Relaxed structures from a DFT study of a Si dangling bond (backed by three O) near the interface of SiO2 on the polar faces of 4H-SiC

They can include metastable forms and reference structures, such as a clean host or a free molecule. Learned potentials proposed many of the starting structures, and made any amorphous part.

A reaction's end (C91H9O64Si120, net moment 1 μB), relaxed in r2SCAN:
284
Lattice="11.0972 0 0 -0.4268 11.089 0 -0.8096 0.6209 25.9901" pbc="T T T"
C 4.056 4.638 0.502
C 4.929 1.633 0.64
C 3.164 7.626 0.623
C 7.956 1.041 0.73
C 0.966 5.301 0.72
C 6.152 6.86 0.692
C 8.271 9.026 0.693
C 2.313 10.56 0.75
C 10.846 0.112 0.753
C 1.882 2.382 0.751
C 10.009 3.051 0.776
C 7.028 3.89 0.77
C 9.178 6.067 0.809
C 0.178 8.289 0.795
C 5.299 9.815 0.775
Si 3.622 2.895 1.229
Si 2.747 5.855 1.168
Si 6.592 2.174 1.343
Si 5.735 5.129 1.292
Si 7.85 7.321 1.346
Si 4.871 8.085 1.328
Si 1.89 8.819 1.338
Si 7.029 10.321 1.264
Si 1.455 0.661 1.372
Si 0.601 3.578 1.376
Si 8.734 4.316 1.384
Si -0.23 6.585 1.429
Si 9.979 9.5 1.369
Si 4.029 11.042 1.355
Si 9.629 1.364 1.487
C 2.747 5.842 3.12
C 6.592 2.15 3.229
C 3.617 2.897 3.156
C 5.726 5.111 3.19
C 7.872 7.318 3.228
C 4.875 8.071 3.211
C 1.902 8.805 3.226
C 7.031 10.311 3.185
C 4.032 11.035 3.234
C 1.466 0.668 3.252
C 9.599 1.387 3.322
C 0.616 3.608 3.255
C 8.733 4.355 3.256
C -0.224 6.571 3.282
C 9.997 9.52 3.251
Si 5.307 3.385 3.839
Si 2.338 4.124 3.817
Si 4.446 6.34 3.82
Si 1.494 7.072 3.847
Si 6.589 8.57 3.833
Si 6.169 0.428 3.856
Si 3.182 1.177 3.852
Si 0.208 1.894 3.915
Si 8.296 2.631 3.886
Si 10.443 4.843 3.887
Si 7.436 5.593 3.851
Si 9.579 7.804 3.883
Si 3.604 9.306 3.861
Si 0.616 10.026 3.875
Si 8.724 10.75 3.893
C 6.169 0.416 5.749
C 5.312 3.379 5.739
C 2.342 4.124 5.729
C 7.441 5.594 5.742
C 4.453 6.342 5.724
C 1.493 7.072 5.743
C 6.589 8.564 5.732
C 3.183 1.172 5.755
C 0.2 1.896 5.79
C 8.296 2.63 5.766
C 10.442 4.848 5.766
C 9.584 7.806 5.766
C 3.607 9.303 5.755
C 0.621 10.028 5.77
C 8.723 10.754 5.774
Si 1.481 0.668 6.402
Si 9.579 1.394 6.386
Si 6.585 2.136 6.377
Si 3.612 2.892 6.385
Si 0.639 3.627 6.381
Si 8.727 4.36 6.372
Si 5.729 5.11 6.361
Si 2.762 5.843 6.381
Si -0.217 6.577 6.371
Si 7.864 7.326 6.362
Si 4.884 8.066 6.37
Si 1.907 8.797 6.388
Si 10.01 9.531 6.398
Si 7.015 10.277 6.394
Si 4.037 11.025 6.389
C 8.732 4.357 8.249
C 5.728 5.111 8.244
C -0.211 6.582 8.247
C 7.864 7.332 8.238
C 1.48 0.671 8.291
C 9.578 1.392 8.258
C 6.582 2.127 8.26
C 3.615 2.886 8.285
C 0.646 3.628 8.259
C 2.761 5.842 8.28
C 4.888 8.063 8.265
C 1.908 8.797 8.278
C 10.013 9.535 8.281
C 7.016 10.28 8.286
C 4.036 11.021 8.286
Si 6.994 3.858 8.843
Si 9.164 6.114 8.832
Si 7.875 0.918 8.919
Si 4.884 1.652 8.942
Si 1.912 2.401 8.928
Si 10.041 3.107 8.855
Si 4.035 4.609 8.922
Si 1.055 5.347 8.915
Si 6.166 6.831 8.893
Si 3.19 7.566 8.92
Si 0.2 8.301 8.905
Si 8.299 9.046 8.906
Si 5.31 9.784 8.924
Si 2.333 10.523 8.918
Si -0.663 11.267 8.911
C 10.054 3.095 10.716
C 6.987 3.848 10.694
C 9.165 6.119 10.68
C 7.88 0.923 10.829
C 1.911 2.41 10.835
C 4.041 4.61 10.83
C 1.055 5.343 10.826
C 6.169 6.829 10.79
C 3.195 7.567 10.827
C 0.197 8.295 10.796
C 8.3 9.044 10.8
C 5.312 9.783 10.828
C 2.329 10.524 10.806
C -0.665 11.274 10.803
C 4.883 1.651 10.871
Si 8.735 4.354 11.112
Si 1.475 0.675 11.418
Si 5.774 5.092 11.402
Si -0.254 6.561 11.408
Si 7.885 7.299 11.398
Si 1.9 8.799 11.429
Si 10.017 9.543 11.405
Si 7.024 10.278 11.445
Si 9.59 1.426 11.46
Si 6.608 2.164 11.461
Si 3.605 2.902 11.511
Si 0.607 3.622 11.466
Si 2.768 5.844 11.467
Si 4.904 8.059 11.473
Si 4.024 10.997 11.484
C 8.742 4.338 12.836
C 1.481 0.677 13.275
C 5.82 5.079 13.282
C -0.281 6.534 13.31
C 7.905 7.27 13.294
C 1.882 8.796 13.304
C 10.021 9.559 13.275
C 7.026 10.277 13.331
C 9.588 1.452 13.439
C 6.622 2.174 13.397
C 0.569 3.625 13.42
C 2.788 5.858 13.374
C 4.923 8.053 13.415
C 4.022 10.978 13.403
C 3.589 2.921 13.475
Si 7.64 5.437 13.813
Si 8.359 2.879 13.896
Si 10.199 4.792 13.865
Si 4.562 6.296 13.947
Si 1.425 7.072 13.911
Si 9.6 7.815 13.861
Si 0.623 10.045 13.899
Si 8.733 10.778 13.938
Si 6.172 0.42 13.966
Si 3.169 1.147 13.97
Si 0.23 1.873 14.005
Si 5.355 3.414 13.988
Si 6.666 8.525 13.974
Si 3.562 9.214 14.044
Si 2.251 4.194 14.058
C 8.723 4.408 15.161
H 1.263 7.148 15.358
O 9.543 7.951 15.491
O 0.678 10.213 15.547
O 6.056 0.388 15.58
O 2.966 1.027 15.601
O 5.531 3.631 15.616
O 4.806 6.163 15.573
O 6.993 8.566 15.606
O 8.737 10.524 15.571
O 0.436 1.659 15.667
O 1.988 4.478 15.675
O 3.337 8.937 15.663
Si 8.49 9.014 16.142
Si 1.541 0.547 16.233
H 8.7 4.449 16.246
Si 5.224 4.924 16.562
Si 6.224 0.699 17.141
H 10.398 1.705 17.109
Si 2.419 5.126 17.107
O 2.446 6.743 17.11
Si 3.093 8.237 17.123
O 7.435 1.755 17.295
O 3.893 4.557 17.409
O 4.864 1.354 17.747
O 6.308 5.304 17.682
O 8.761 8.968 17.709
O 4.552 8.164 17.8
O 1.239 11.513 17.836
O 6.117 10.366 17.865
O 9.995 1.471 17.957
O 2.104 9.106 18.071
O 1.525 4.569 18.346
Si 8.591 2.134 18.36
O 8.761 3.753 18.452
O 8.994 6.476 18.645
Si 5.601 9.039 18.646
Si 8.415 7.967 18.927
Si 1.498 10.329 18.943
Si 4.62 2.186 19.123
O 6.804 8.046 19.065
O 3.073 2.632 19.32
O 5.628 3.405 19.251
Si 5.886 5.02 19.333
Si 8.747 5.06 19.412
Si 1.919 3.691 19.659
O 0.085 10.022 19.656
O 8.133 1.463 19.764
O 4.876 9.541 19.989
O 7.31 5.21 20.12
O 0.589 2.955 20.218
O 2.53 10.674 20.166
O 5.012 1.155 20.3
O 9.086 8.553 20.265
O 9.872 4.844 20.556
Si 4.083 10.76 20.668
Si -1.003 9.691 20.802
O 2.431 4.668 20.906
Si 8.656 1.165 21.255
Si -0.501 3.58 21.26
O 9.231 10.976 21.277
O 5.142 4.822 21.403
H 4.172 4.868 21.375
O 9.53 2.466 21.7
O 1.028 6.711 21.759
H 5.452 5.455 22.061
O -0.239 9.049 22.084
O 7.354 0.936 22.212
Si 1.606 5.26 22.192
O 4.526 10.661 22.228
O 0.384 4.216 22.491
Si 0.174 7.657 22.761
Si 5.623 11.531 23.063
O 9.948 6.807 23.201
O 2.523 5.516 23.504
O 5.217 1.58 23.823
O 8.819 4.466 24.095
O 1.128 7.92 24.051
O 4.095 3.707 24.227
O 9.758 2.036 24.307
O 5.069 5.997 24.281
O 3.922 8.178 24.265
O 6.664 8.252 24.268
O 2.381 10.118 24.328
O 8.706 10.376 24.326
O 6.158 10.664 24.308
O -0.005 11.244 24.325
O 2.618 1.586 24.36
Si 9.579 5.882 24.468
Si 3.663 5.18 24.615
Si 4.072 2.206 24.746
Si 5.311 7.521 24.819
Si 2.429 8.565 24.766
Si 7.311 9.676 24.83
Si 1.494 11.323 24.898
Si 9.627 11.63 24.878
Si 8.791 3.124 25.039
O 7.439 2.144 25.321
O -0.101 5.668 25.277
O 8.537 6.768 25.349
H 0.991 3.013 25.646
H 6.25 4.496 25.666
H -0.65 8.864 25.69
H 4.457 10.447 25.673

A reaction's end (C91H9O64Si120, net moment 1 μB), relaxed in r2SCAN:
284
Lattice="11.0972 0 0 -0.4268 11.089 0 -0.8096 0.6209 25.9901" pbc="T T T"
C 4.06 4.632 0.502
C 4.931 1.631 0.64
C 3.168 7.623 0.621
C 7.959 1.039 0.73
C 0.969 5.299 0.721
C 6.157 6.86 0.696
C 8.274 9.025 0.695
C 10.849 0.109 0.755
C 1.884 2.38 0.752
C 10.011 3.049 0.777
C 7.031 3.887 0.771
C 9.181 6.064 0.811
C 0.181 8.286 0.796
C 5.302 9.813 0.776
C 2.316 10.558 0.75
Si 3.625 2.895 1.228
Si 2.752 5.85 1.164
Si 6.594 2.172 1.342
Si 5.737 5.127 1.29
Si 7.852 7.319 1.348
Si 4.875 8.083 1.327
Si 1.894 8.816 1.336
Si 7.031 10.319 1.264
Si 1.458 0.659 1.372
Si 0.604 3.576 1.376
Si 8.736 4.315 1.385
Si -0.227 6.583 1.429
Si 9.982 9.497 1.37
Si 4.032 11.04 1.355
Si 9.631 1.362 1.487
C 2.749 5.841 3.12
C 6.593 2.149 3.229
C 3.619 2.896 3.157
C 5.728 5.109 3.191
C 7.874 7.317 3.23
C 4.877 8.07 3.211
C 1.904 8.803 3.225
C 7.033 10.309 3.185
C 4.034 11.034 3.235
C 1.467 0.666 3.253
C 9.601 1.386 3.323
C 0.618 3.607 3.255
C 8.735 4.354 3.257
C -0.222 6.57 3.283
C 9.999 9.519 3.252
Si 5.309 3.385 3.838
Si 2.34 4.123 3.815
Si 4.447 6.339 3.819
Si 1.496 7.07 3.846
Si 6.59 8.569 3.832
Si 6.17 0.427 3.855
Si 3.184 1.176 3.851
Si 0.209 1.893 3.914
Si 8.297 2.63 3.885
Si 10.444 4.842 3.886
Si 7.437 5.592 3.85
Si 9.581 7.802 3.883
Si 3.606 9.305 3.859
Si 0.618 10.024 3.874
Si 8.725 10.749 3.892
C 6.17 0.416 5.749
C 5.313 3.379 5.74
C 2.343 4.124 5.729
C 7.442 5.594 5.742
C 4.454 6.342 5.724
C 1.493 7.072 5.743
C 6.59 8.564 5.732
C 3.184 1.171 5.755
C 0.201 1.896 5.79
C 8.297 2.63 5.766
C 10.443 4.848 5.766
C 9.585 7.806 5.766
C 3.607 9.303 5.755
C 0.621 10.028 5.77
C 8.724 10.754 5.774
Si 1.482 0.668 6.4
Si 9.579 1.394 6.384
Si 6.586 2.137 6.375
Si 3.613 2.892 6.384
Si 0.64 3.627 6.379
Si 8.728 4.36 6.371
Si 5.729 5.11 6.359
Si 2.762 5.843 6.38
Si -0.216 6.577 6.37
Si 7.865 7.326 6.361
Si 4.884 8.066 6.369
Si 1.907 8.797 6.387
Si 10.01 9.531 6.396
Si 7.015 10.277 6.393
Si 4.037 11.025 6.387
C 8.732 4.359 8.249
C 5.727 5.112 8.244
C -0.212 6.583 8.247
C 7.863 7.333 8.238
C 1.48 0.671 8.291
C 9.578 1.393 8.257
C 6.582 2.128 8.259
C 3.614 2.887 8.284
C 0.645 3.629 8.258
C 2.76 5.843 8.279
C 4.887 8.065 8.265
C 1.908 8.798 8.278
C 10.012 9.537 8.281
C 7.015 10.281 8.286
C 4.035 11.022 8.285
Si 6.993 3.86 8.84
Si 9.163 6.115 8.83
Si 7.875 0.919 8.917
Si 4.883 1.653 8.94
Si 1.911 2.403 8.926
Si 10.04 3.108 8.853
Si 4.034 4.61 8.92
Si 1.054 5.348 8.913
Si 6.165 6.833 8.891
Si 3.189 7.567 8.918
Si 0.198 8.302 8.903
Si 8.297 9.047 8.905
Si 5.309 9.785 8.923
Si 2.332 10.524 8.917
Si -0.663 11.268 8.91
C 10.052 3.098 10.715
C 6.986 3.851 10.692
C 9.163 6.122 10.68
C 7.879 0.924 10.828
C 1.909 2.412 10.834
C 4.039 4.612 10.829
C 1.053 5.345 10.825
C 6.167 6.832 10.79
C 3.194 7.569 10.826
C 0.194 8.297 10.794
C 8.296 9.047 10.801
C 5.31 9.785 10.829
C 2.328 10.526 10.806
C -0.667 11.276 10.802
C 4.881 1.653 10.87
Si 8.733 4.357 11.111
Si 1.473 0.677 11.416
Si 5.772 5.095 11.397
Si -0.256 6.564 11.406
Si 7.883 7.302 11.397
Si 1.897 8.801 11.424
Si 10.014 9.545 11.403
Si 7.021 10.281 11.446
Si 9.588 1.428 11.458
Si 6.607 2.166 11.455
Si 3.602 2.904 11.507
Si 0.605 3.624 11.464
Si 2.765 5.846 11.464
Si 4.902 8.061 11.471
Si 4.022 11 11.483
C 8.74 4.342 12.835
C 1.478 0.68 13.274
C 5.817 5.082 13.278
C -0.284 6.537 13.309
C 7.901 7.274 13.296
C 1.877 8.798 13.298
C 10.017 9.561 13.273
C 7.022 10.282 13.337
C 9.586 1.456 13.438
C 6.622 2.178 13.388
C 0.566 3.628 13.419
C 2.784 5.861 13.373
C 4.92 8.056 13.417
C 4.021 10.982 13.405
C 3.584 2.924 13.474
Si 7.637 5.44 13.811
Si 8.357 2.882 13.892
Si 10.196 4.795 13.864
Si 4.557 6.299 13.939
Si 1.422 7.076 13.91
Si 9.597 7.818 13.859
Si 0.619 10.047 13.895
Si 8.731 10.782 13.938
Si 6.169 0.431 13.97
Si 3.165 1.149 13.971
Si 0.228 1.876 14.002
Si 5.352 3.414 13.972
Si 6.663 8.53 13.976
Si 3.555 9.218 14.037
Si 2.245 4.199 14.059
C 8.72 4.41 15.161
H 1.261 7.154 15.358
O 9.541 7.954 15.492
O 0.67 10.214 15.542
O 6.055 0.443 15.587
O 2.962 1.026 15.604
O 5.532 3.622 15.604
O 4.8 6.157 15.569
O 6.992 8.573 15.611
O 8.737 10.53 15.572
O 0.433 1.662 15.665
O 1.979 4.488 15.675
O 3.314 8.944 15.651
Si 8.492 9.019 16.141
Si 1.535 0.546 16.231
H 8.7 4.449 16.247
Si 5.188 4.903 16.536
Si 6.226 0.773 17.144
H 10.4 1.744 17.091
Si 2.406 5.126 17.117
O 2.471 6.742 17.107
Si 3.088 8.245 17.114
O 7.445 1.818 17.306
O 3.877 4.528 17.4
O 6.266 5.275 17.677
O 8.764 8.972 17.709
O 4.883 1.461 17.752
O 4.566 8.226 17.753
O 1.23 11.5 17.831
O 10.009 1.518 17.947
O 6.116 10.439 17.871
O 2.093 9.095 18.071
O 1.506 4.583 18.349
Si 8.608 2.16 18.378
O 8.743 3.78 18.514
Si 5.6 9.096 18.614
O 8.957 6.489 18.694
Si 8.401 7.995 18.939
Si 1.482 10.319 18.941
O 6.786 8.081 19.046
Si 4.549 2.217 19.153
O 2.985 2.592 19.293
Si 5.896 5.029 19.274
O 5.481 3.485 19.421
Si 8.72 5.082 19.479
O 0.067 10.015 19.649
Si 1.875 3.695 19.671
O 8.151 1.456 19.766
O 4.724 5.983 19.835
O 4.87 9.557 19.97
O 7.248 5.228 20.138
O 0.513 2.985 20.2
O 2.511 10.66 20.168
O 4.97 1.16 20.295
H 4.995 6.774 20.305
O 9.051 8.588 20.281
O 9.814 4.877 20.643
Si 4.062 10.76 20.669
Si -1.003 9.697 20.817
O 2.407 4.615 20.916
Si 8.659 1.168 21.268
Si -0.525 3.599 21.299
O 9.252 10.993 21.301
H 3.298 7.999 21.561
O 9.499 2.482 21.724
O 1.031 6.683 21.761
O -0.227 9.032 22.075
O 7.343 0.924 22.201
Si 1.631 5.233 22.195
O 4.523 10.653 22.22
O 0.383 4.209 22.518
Si 0.187 7.639 22.759
Si 5.62 11.518 23.064
O 9.951 6.809 23.205
O 2.512 5.507 23.527
O 5.213 1.565 23.823
O 1.139 7.918 24.046
O 8.824 4.463 24.096
O 4.113 3.701 24.221
O 9.761 2.033 24.312
O 5.073 5.993 24.304
O 3.937 8.188 24.27
O 6.674 8.246 24.272
O 2.384 10.117 24.327
O 8.708 10.375 24.327
O 6.161 10.653 24.304
O -0.003 11.24 24.326
O 2.618 1.586 24.362
Si 9.582 5.88 24.469
Si 3.675 5.175 24.608
Si 4.073 2.204 24.745
Si 5.319 7.513 24.82
Si 2.438 8.562 24.762
Si 7.315 9.669 24.832
Si 1.496 11.32 24.898
Si 9.63 11.627 24.881
Si 8.794 3.123 25.04
O 7.441 2.142 25.32
O -0.1 5.666 25.28
O 8.54 6.765 25.352
H 0.993 3.013 25.647
H 6.253 4.497 25.667
H -0.648 8.86 25.69
H 4.46 10.445 25.673

A reaction's end (C91H9O64Si120, net moment 1 μB), relaxed in r2SCAN:
284
Lattice="11.0972 0 0 -0.4268 11.089 0 -0.8096 0.6209 25.9901" pbc="T T T"
C 4.056 4.638 0.501
C 4.929 1.633 0.64
C 3.164 7.626 0.623
C 7.956 1.041 0.73
C 0.966 5.301 0.719
C 6.152 6.86 0.692
C 8.271 9.026 0.693
C 2.313 10.56 0.75
C 10.846 0.112 0.753
C 1.882 2.382 0.751
C 10.009 3.051 0.776
C 7.028 3.89 0.77
C 9.178 6.067 0.809
C 0.178 8.289 0.795
C 5.299 9.815 0.775
Si 3.622 2.895 1.229
Si 2.747 5.855 1.167
Si 6.592 2.174 1.343
Si 5.735 5.129 1.292
Si 7.85 7.321 1.346
Si 4.872 8.085 1.328
Si 1.89 8.819 1.338
Si 7.029 10.32 1.264
Si 1.455 0.661 1.372
Si 0.601 3.578 1.376
Si 8.734 4.316 1.384
Si -0.23 6.585 1.429
Si 9.979 9.5 1.369
Si 4.029 11.042 1.355
Si 9.629 1.364 1.487
C 2.747 5.842 3.12
C 6.592 2.15 3.229
C 3.617 2.898 3.156
C 5.725 5.111 3.19
C 7.872 7.318 3.228
C 4.875 8.071 3.211
C 1.902 8.805 3.225
C 7.031 10.311 3.184
C 4.032 11.035 3.234
C 1.466 0.667 3.252
C 9.599 1.387 3.322
C 0.616 3.608 3.255
C 8.733 4.355 3.256
C -0.224 6.571 3.282
C 9.997 9.52 3.251
Si 5.307 3.385 3.839
Si 2.338 4.124 3.817
Si 4.446 6.34 3.82
Si 1.494 7.072 3.847
Si 6.589 8.57 3.832
Si 6.169 0.428 3.856
Si 3.182 1.177 3.852
Si 0.208 1.894 3.915
Si 8.296 2.631 3.886
Si 10.443 4.843 3.887
Si 7.436 5.593 3.851
Si 9.579 7.804 3.883
Si 3.604 9.306 3.861
Si 0.616 10.026 3.875
Si 8.724 10.75 3.893
C 6.169 0.416 5.749
C 5.312 3.38 5.739
C 2.342 4.124 5.729
C 7.441 5.594 5.742
C 4.453 6.342 5.724
C 1.493 7.072 5.743
C 6.589 8.564 5.732
C 3.183 1.172 5.755
C 0.2 1.896 5.79
C 8.296 2.63 5.766
C 10.442 4.848 5.766
C 9.584 7.806 5.766
C 3.607 9.303 5.755
C 0.621 10.028 5.77
C 8.724 10.754 5.774
Si 1.481 0.668 6.402
Si 9.578 1.394 6.385
Si 6.585 2.137 6.377
Si 3.612 2.892 6.385
Si 0.639 3.627 6.38
Si 8.727 4.36 6.372
Si 5.729 5.11 6.361
Si 2.762 5.843 6.381
Si -0.217 6.577 6.371
Si 7.864 7.326 6.362
Si 4.884 8.066 6.37
Si 1.907 8.797 6.388
Si 10.01 9.531 6.397
Si 7.015 10.277 6.394
Si 4.036 11.025 6.389
C 8.732 4.357 8.249
C 5.728 5.111 8.244
C -0.211 6.582 8.247
C 7.863 7.332 8.238
C 1.48 0.671 8.291
C 9.578 1.392 8.257
C 6.582 2.127 8.259
C 3.615 2.886 8.285
C 0.646 3.628 8.259
C 2.76 5.842 8.28
C 4.888 8.064 8.265
C 1.908 8.797 8.278
C 10.013 9.536 8.281
C 7.016 10.28 8.286
C 4.036 11.021 8.286
Si 6.994 3.858 8.843
Si 9.164 6.114 8.831
Si 7.875 0.918 8.919
Si 4.884 1.652 8.942
Si 1.912 2.402 8.928
Si 10.041 3.107 8.854
Si 4.035 4.609 8.922
Si 1.055 5.347 8.915
Si 6.166 6.831 8.893
Si 3.19 7.566 8.92
Si 0.2 8.301 8.905
Si 8.299 9.046 8.906
Si 5.31 9.784 8.924
Si 2.333 10.523 8.918
Si -0.663 11.267 8.911
C 10.054 3.095 10.716
C 6.987 3.848 10.694
C 9.165 6.119 10.68
C 7.88 0.923 10.829
C 1.911 2.41 10.835
C 4.041 4.61 10.83
C 1.055 5.343 10.826
C 6.169 6.829 10.79
C 3.195 7.567 10.827
C 0.196 8.295 10.796
C 8.299 9.045 10.8
C 5.312 9.783 10.828
C 2.329 10.524 10.806
C -0.665 11.275 10.803
C 4.883 1.651 10.871
Si 8.735 4.354 11.112
Si 1.475 0.675 11.418
Si 5.774 5.092 11.402
Si -0.255 6.561 11.407
Si 7.885 7.299 11.398
Si 1.899 8.799 11.428
Si 10.017 9.543 11.405
Si 7.024 10.278 11.445
Si 9.59 1.426 11.46
Si 6.608 2.164 11.461
Si 3.605 2.902 11.511
Si 0.607 3.622 11.466
Si 2.768 5.844 11.467
Si 4.904 8.059 11.473
Si 4.024 10.997 11.484
C 8.742 4.338 12.836
C 1.48 0.677 13.275
C 5.82 5.079 13.282
C -0.281 6.534 13.309
C 7.905 7.27 13.294
C 1.882 8.796 13.304
C 10.021 9.559 13.275
C 7.026 10.277 13.331
C 9.588 1.452 13.439
C 6.622 2.174 13.397
C 0.569 3.625 13.419
C 2.788 5.858 13.374
C 4.923 8.053 13.415
C 4.021 10.978 13.403
C 3.589 2.921 13.475
Si 7.64 5.437 13.813
Si 8.359 2.879 13.896
Si 10.198 4.792 13.865
Si 4.562 6.296 13.947
Si 1.425 7.072 13.911
Si 9.6 7.815 13.861
Si 0.622 10.045 13.899
Si 8.732 10.778 13.938
Si 6.172 0.42 13.966
Si 3.169 1.147 13.97
Si 0.23 1.873 14.004
Si 5.355 3.415 13.988
Si 6.666 8.526 13.974
Si 3.562 9.214 14.044
Si 2.251 4.195 14.058
C 8.723 4.408 15.161
H 1.262 7.149 15.358
O 9.543 7.952 15.491
O 0.677 10.213 15.547
O 6.056 0.389 15.58
O 2.965 1.027 15.601
O 5.531 3.631 15.616
O 4.806 6.163 15.573
O 6.993 8.566 15.606
O 8.737 10.524 15.571
O 0.435 1.659 15.667
O 1.988 4.478 15.674
O 3.337 8.937 15.662
Si 8.49 9.014 16.142
Si 1.541 0.547 16.233
H 8.699 4.449 16.246
Si 5.225 4.924 16.562
Si 6.224 0.699 17.141
H 10.396 1.705 17.108
Si 2.419 5.126 17.107
O 2.446 6.744 17.109
Si 3.092 8.237 17.123
O 7.435 1.755 17.295
O 3.893 4.558 17.409
O 4.864 1.354 17.747
O 6.308 5.304 17.682
O 8.761 8.968 17.709
O 4.552 8.164 17.8
O 1.238 11.513 17.836
O 6.116 10.367 17.865
O 9.995 1.472 17.958
O 2.103 9.106 18.07
O 1.525 4.569 18.345
Si 8.591 2.134 18.36
O 8.759 3.754 18.453
O 8.993 6.476 18.646
Si 5.601 9.039 18.646
Si 8.414 7.967 18.927
Si 1.497 10.329 18.942
Si 4.619 2.186 19.123
O 6.804 8.046 19.065
O 3.073 2.632 19.321
O 5.627 3.405 19.251
Si 5.884 5.021 19.334
Si 8.745 5.06 19.413
Si 1.919 3.691 19.659
O 0.085 10.022 19.656
O 8.133 1.463 19.764
O 4.876 9.542 19.99
O 7.308 5.21 20.12
O 0.589 2.955 20.217
O 2.53 10.674 20.165
O 5.011 1.155 20.3
O 9.086 8.554 20.265
O 9.87 4.844 20.557
Si 4.083 10.76 20.669
Si 10.094 9.691 20.802
O 2.43 4.668 20.906
Si 8.656 1.165 21.255
Si -0.502 3.58 21.26
O 9.23 10.975 21.277
O 5.141 4.822 21.401
H 4.171 4.871 21.375
O 9.53 2.466 21.7
O 1.028 6.711 21.759
H 5.453 5.453 22.061
O -0.239 9.049 22.085
O 7.354 0.936 22.212
Si 1.605 5.26 22.192
O 4.526 10.662 22.228
O 0.384 4.216 22.491
Si 0.174 7.658 22.761
Si 5.623 11.531 23.063
O 9.949 6.807 23.201
O 2.523 5.516 23.503
O 5.217 1.58 23.824
O 8.819 4.466 24.095
O 1.129 7.92 24.05
O 4.095 3.707 24.227
O 9.758 2.036 24.307
O 5.069 5.997 24.28
O 3.922 8.178 24.265
O 6.664 8.252 24.268
O 2.381 10.118 24.328
O 8.706 10.376 24.326
O 6.158 10.663 24.307
O -0.005 11.244 24.325
O 2.618 1.586 24.36
Si 9.579 5.882 24.468
Si 3.663 5.18 24.615
Si 4.072 2.206 24.746
Si 5.311 7.52 24.819
Si 2.429 8.565 24.766
Si 7.311 9.676 24.83
Si 1.494 11.323 24.897
Si 9.627 11.63 24.878
Si 8.791 3.124 25.039
O 7.439 2.144 25.32
O -0.101 5.668 25.277
O 8.537 6.768 25.349
H 0.991 3.013 25.646
H 6.25 4.496 25.666
H -0.65 8.864 25.69
H 4.457 10.447 25.672
